Relaxed crystal structures

OsBe4Ge (F-43m), relaxed in r2SCAN:
{"group": "F-43m", "cell": {"a": 6.124}, "sites": [["Os", "4a", 0, 0, 0], ["Ge", "4c", 0.25, 0.25, 0.25], ["Be", "16e", 0.6254, 0.6254, 0.6254]]}

Be3GePN5 (C2), relaxed in r2SCAN:
{"group": "C2", "cell": {"a": 9.014, "b": 4.066, "c": 9.066, "beta": 89.65}, "sites": [["Be", "2a", 0, -0.0139, 0], ["Be", "2b", 0, 0.5, 0.5], ["Be", "4c", 0.5996, 0.0066, 0.2116], ["Be", "4c", 0.1993, -0.0041, 0.4079], ["Ge", "4c", 0.3014, -0.0023, 0.107], ["P", "4c", 0.9056, -0.0001, 0.3117], ["N", "4c", 0.6419, 0.2405, 0.0552], ["N", "4c", 0.9567, 0.2252, 0.1603], ["N", "4c", 0.2557, 0.2747, 0.2626], ["N", "4c", 0.5454, 0.2633, 0.3501], ["N", "4c", 0.8513, 0.2404, 0.4436]]}

Be2GeSiBN5 (C2), relaxed in r2SCAN:
{"group": "C2", "cell": {"a": 9.037, "b": 4.03, "c": 8.925, "beta": 90.49}, "sites": [["B", "2a", 0, -0.0049, 0], ["B", "2b", 0, 0.5, 0.5], ["Be", "4c", 0.2978, 0.015, 0.0962], ["Be", "4c", 0.2046, 0.0149, 0.4083], ["Ge", "4c", 0.6016, 0.0102, 0.1952], ["Si", "4c", 0.9011, 0.009, 0.3075], ["N", "4c", 0.6419, 0.2879, 0.0405], ["N", "4c", 0.9487, 0.2255, 0.1412], ["N", "4c", 0.257, 0.2513, 0.2552], ["N", "4c", 0.5473, 0.2487, 0.3648], ["N", "4c", 0.8612, 0.2792, 0.4516]]}

Be4GeN4 (P42/nmc), relaxed in r2SCAN:
{"group": "P4_2/nmc", "origin": 1, "cell": {"a": 2.942, "c": 16.435}, "sites": [["Ge", "2a", 0, 0, 0], ["Be", "4c", 0, 0, 0.3734], ["Be", "4c", 0, 0, 0.2385], ["N", "4d", 0, 0.5, 0.0681], ["N", "4d", 0, 0.5, 0.3067]]}

Be3GePN5 (Pna21), relaxed in r2SCAN:
{"group": "Pna2_1", "cell": {"a": 4.977, "b": 14.338, "c": 4.686}, "sites": [["Ge", "4a", 0.6589, 0.3029, 0], ["Be", "4a", 0.1621, 0.4064, 0.0023], ["Be", "4a", 0.6652, 0.5048, 0.0002], ["P", "4a", 0.1642, 0.5954, -0.0047], ["Be", "4a", 0.6817, 0.6959, 0.0083], ["N", "4a", 0.6703, 0.3059, 0.3976], ["N", "4a", 0.1443, 0.3991, 0.3792], ["N", "4a", 0.6706, 0.4945, 0.3792], ["N", "4a", 0.1672, 0.5946, 0.3546], ["N", "4a", 0.6856, 0.6943, 0.3757]]}

Be3GePN5 (P-4), relaxed in r2SCAN:
{"group": "P-4", "cell": {"a": 9.071, "c": 4.043}, "sites": [["Be", "1a", 0, 0, 0], ["Be", "1c", 0.5, 0.5, 0], ["Be", "2g", 0, 0.5, 0.5042], ["Be", "4h", 0.3113, 0.1032, 0.0105], ["Be", "4h", 0.4078, 0.3043, 0.4974], ["Ge", "4h", 0.105, 0.2061, 0.5006], ["P", "4h", 0.208, 0.4091, 0.0007], ["N", "4h", 0.1559, 0.051, 0.2354], ["N", "4h", 0.4587, 0.1538, 0.246], ["N", "4h", 0.7409, 0.2577, 0.2261], ["N", "4h", 0.0559, 0.36, 0.2263], ["N", "4h", 0.3462, 0.4478, 0.2418]]}
